Relaxed surfaces of GaGe2As (I-42d)

Miller indices refer to the conventional cell with roughly a = 5.7 Å, c = 11.3 Å. A slab's termination, or an adsorbate's site, needn't be the most stable one. Unless it was free, the lattice is the bulk crystal's, which may come from another functional.

A (112) slab (8 As, 8 Ga and 16 Ge atoms), relaxed in r2SCAN+rVV10 with the first 16 atoms held:
32
Lattice="6.9567 0 0 0 8.037 0 0 0 24.62" pbc="T T F"
Ge 4.62 0.023 10.289
Ge 1.142 1.986 10.289
Ge 4.647 3.995 10.25
Ge 1.169 6.051 10.25
Ga 2.314 0 11.089
Ga 5.793 2.009 11.089
As 2.314 4.018 11.089
As 5.793 6.028 11.089
Ge 5.804 2.033 13.531
Ge 2.326 8.014 13.531
Ge 2.299 4.042 13.569
Ge 5.777 6.004 13.569
As 6.95 0 14.37
As 3.471 2.009 14.37
Ga 6.95 4.018 14.37
Ga 3.471 6.028 14.37
Ge 0.145 0.191 6.63
Ge 3.624 1.818 6.63
Ge 0.267 4.148 7.553
Ge 3.745 5.898 7.553
Ga 4.826 3.722 7.721
Ga 1.348 6.324 7.721
As 1.415 2.023 7.849
As 4.893 8.023 7.849
Ge 6.834 4.168 16.838
Ge 3.355 5.878 16.838
Ge 3.548 2.092 16.884
Ge 0.07 7.954 16.884
Ga 1.118 2.126 17.18
Ga 4.597 7.921 17.18
As 4.61 4.044 17.916
As 1.132 6.002 17.916

A (001) slab (12 As, 12 Ga and 24 Ge atoms), relaxed in r2SCAN+rVV10:
48
Lattice="5.683 0 0 0 11.366 0 0 0 30.9762" pbc="T T F"
Ge 0.569 9.942 6.741
Ge 4.553 0.335 7.676
As 0.026 2.52 8.218
Ga 2.273 11.049 8.243
As 5.342 8.209 8.479
Ga 3.565 6.297 8.789
Ge 4.401 4.084 9.651
Ge 1.497 1.412 9.812
Ge 1.463 7.235 9.791
Ge 4.246 10.004 9.804
Ga 2.896 2.866 11.183
As 0.137 5.598 11.154
As 0.052 0.009 11.271
Ga 2.807 8.659 11.288
Ge 4.334 7.137 12.534
Ge 4.308 1.474 12.639
Ge 1.496 4.201 12.657
Ge 1.391 9.95 12.756
As 2.911 5.69 14.022
As 2.861 0.042 14.089
Ga 0.05 2.844 14.077
Ga 5.676 8.495 14.084
Ge 1.428 7.077 15.45
Ge 1.428 1.448 15.526
Ge 4.342 4.262 15.488
Ge 4.296 9.945 15.488
Ga 5.676 0.03 16.892
Ga 0.05 5.68 16.899
As 2.861 8.482 16.887
As 2.911 2.834 16.954
Ge 1.391 9.941 18.22
Ge 1.496 4.324 18.319
Ge 4.308 7.051 18.338
Ge 4.334 1.388 18.442
As 0.052 8.516 19.705
Ga 2.807 11.231 19.688
As 0.137 2.926 19.822
Ga 2.896 5.658 19.793
Ge 1.463 1.29 21.186
Ge 1.497 7.113 21.164
Ge 4.246 9.887 21.172
Ge 4.401 4.44 21.326
Ga 3.565 2.228 22.187
As 5.342 0.316 22.497
Ga 2.273 8.842 22.733
As 0.026 6.004 22.758
Ge 4.553 8.189 23.301
Ge 0.569 9.949 24.235

A (114) slab (10 As, 10 Ga and 20 Ge atoms), relaxed in r2SCAN+rVV10 with the first 16 atoms held:
40
Lattice="8.037 0 0 4.0185 9.8408 0 0 0 24.4021" pbc="T T F"
Ge 10.023 5.759 10.448
As 2.009 3.279 10.462
Ga 6.028 3.279 10.462
Ge 6.051 5.72 10.475
As 4.018 6.559 11.621
Ga 8.037 6.559 11.621
Ge 4.042 9.038 11.608
Ge 8.014 9 11.635
Ge 2.033 2.439 12.794
Ge 6.004 2.477 12.767
Ga 6.028 9.838 12.781
As 10.046 9.838 12.781
Ga 4.018 3.277 13.94
As 8.037 3.277 13.94
Ge 8.06 5.756 13.927
Ge 3.995 5.718 13.954
Ge 4.105 5.957 6.481
As 8.65 3.387 6.951
Ga 3.088 3.86 7.337
Ge 8.258 5.639 7.65
Ge 6.287 9.01 7.695
As 5.989 6.492 8.138
Ga 10.393 6.7 8.137
Ge 10.338 9.05 8.758
Ga 0.454 0.142 9.152
Ge 4.034 2.49 9.223
Ge 8.059 2.575 9.229
As 8.085 9.825 9.308
Ga 10.094 6.653 15.115
Ge 6.162 8.997 15.099
As 6.077 6.519 15.153
Ge 9.873 9.065 15.15
Ga 0.021 0.042 15.764
Ge 7.912 2.393 16.279
Ge 3.822 2.501 16.26
As 3.968 0.002 16.527
Ge 9.048 5.413 16.883
Ga 5.874 3.63 16.984
As 1.798 3.216 17.54
Ge 6.6 5.934 17.588

A (116) slab (12 As, 12 Ga and 24 Ge atoms), relaxed in r2SCAN+rVV10 with the first 16 atoms held:
48
Lattice="8.037 0 0 0 13.326 0 0 0 22.9403" pbc="T T F"
Ga 0 4.84 10.395
As 4.018 4.84 10.395
Ga 2.009 11.503 10.395
As 6.028 11.503 10.395
Ge 2.033 0.578 10.833
Ge 6.004 0.621 10.813
Ge 8.014 7.241 10.833
Ge 4.042 7.284 10.813
As 0 1.205 12.107
Ga 4.018 1.205 12.107
As 2.009 7.867 12.107
Ga 6.028 7.867 12.107
Ge 0.023 3.648 12.525
Ge 3.995 3.606 12.545
Ge 1.986 10.311 12.525
Ge 6.051 10.269 12.545
Ge 0.015 1.468 6.899
Ge 1.994 8.131 6.899
As 5.461 5.458 6.97
As 4.585 12.121 6.97
Ga 2.977 5.9 7.433
Ga 7.069 12.563 7.433
Ge 4.203 0.961 7.899
Ge 5.843 7.624 7.899
As 1.94 1.684 8.595
Ga 6.297 1.939 8.637
As 0.069 8.347 8.595
Ga 3.749 8.602 8.637
Ge 2.007 4.198 9.015
Ge 0.002 10.861 9.015
Ge 6.039 4.343 9.099
Ge 4.007 11.006 9.099
Ga 2.065 4.246 13.827
Ga 7.981 10.909 13.827
As 6.079 4.27 13.881
As 3.968 10.933 13.881
Ge 3.844 0.105 14.296
Ge 2.098 6.599 14.251
Ge 6.202 6.768 14.296
Ge 7.948 13.262 14.251
Ga 5.929 1.063 15.164
Ga 4.117 7.726 15.164
Ge 1.012 2.792 15.412
Ge 0.997 9.455 15.412
As 1.803 0.51 15.68
As 0.206 7.173 15.68
Ge 6.612 3.229 16.163
Ge 3.434 9.892 16.163
